Relaxed crystal structures

Na5Al3Cr2O10 (C2/m), relaxed in r2SCAN+U:
{"group": "C2/m", "cell": {"a": 5.055, "b": 14.545, "c": 5.544, "beta": 107.64}, "sites": [["Al", "2a", 0, 0, 0], ["Al", "4g", 0, 0.2, 0], ["Cr", "4g", 0, 0.3995, 0], ["Na", "2d", 0, 0.5, 0.5], ["Na", "4h", 0, 0.1015, 0.5], ["Na", "4h", 0, 0.3014, 0.5], ["O", "4i", 0.743, 0, 0.1964], ["O", "8j", 0.7359, 0.2035, 0.1918], ["O", "8j", 0.721, 0.4002, 0.1921]]}

NaCrB2O5 (P-1), relaxed in r2SCAN+U:
{"group": "P-1", "cell": {"a": 3.123, "b": 5.979, "c": 10.128, "alpha": 103.88, "beta": 87.76, "gamma": 92.24}, "sites": [["Na", "2i", 0.7699, 0.2524, 0.3969], ["Cr", "2i", 0.2164, 0.3783, 0.0949], ["B", "2i", 0.6516, 0.6873, 0.319], ["B", "2i", 0.3182, 0.8952, 0.1541], ["O", "2i", 0.2736, 0.6915, 0.0454], ["O", "2i", 0.1721, 0.0924, 0.1412], ["O", "2i", 0.701, 0.4808, 0.2133], ["O", "2i", 0.4858, 0.8736, 0.2739], ["O", "2i", 0.7557, 0.6956, 0.442]]}

NaMg3CrO5 (C2/m), relaxed in r2SCAN+U:
{"group": "C2/m", "cell": {"a": 5.229, "b": 14.89, "c": 5.214, "beta": 109.43}, "sites": [["Mg", "2a", 0, 0, 0], ["Mg", "4g", 0, 0.1984, 0], ["Cr", "4g", 0, 0.3984, 0], ["Mg", "2d", 0, 0.5, 0.5], ["Na", "4h", 0, 0.0981, 0.5], ["Mg", "4h", 0, 0.2987, 0.5], ["O", "4i", 0.7177, 0, 0.2188], ["O", "8j", 0.7299, 0.2025, 0.2383], ["O", "8j", 0.7647, 0.4003, 0.2338]]}

Na5Al3Cr2O10 (P-1), relaxed in r2SCAN+U:
{"group": "P-1", "cell": {"a": 5.055, "b": 7.7, "c": 6.261, "alpha": 69.44, "beta": 105.54, "gamma": 70.83}, "sites": [["Al", "1a", 0, 0, 0], ["Al", "2i", 0.8002, 0.3997, 0.0002], ["Cr", "2i", 0.6003, 0.7991, -0.0001], ["Na", "1b", 0, 0, 0.5], ["Na", "2i", 0.7995, 0.4035, 0.4985], ["Na", "2i", 0.5964, 0.8019, 0.4986], ["O", "2i", 0.7822, 0.9212, 0.1964], ["O", "2i", 0.5706, 0.3303, 0.1917], ["O", "2i", 0.9781, 0.5161, 0.192], ["O", "2i", 0.3587, 0.7239, 0.1917], ["O", "2i", 0.1598, 0.1228, 0.1922]]}
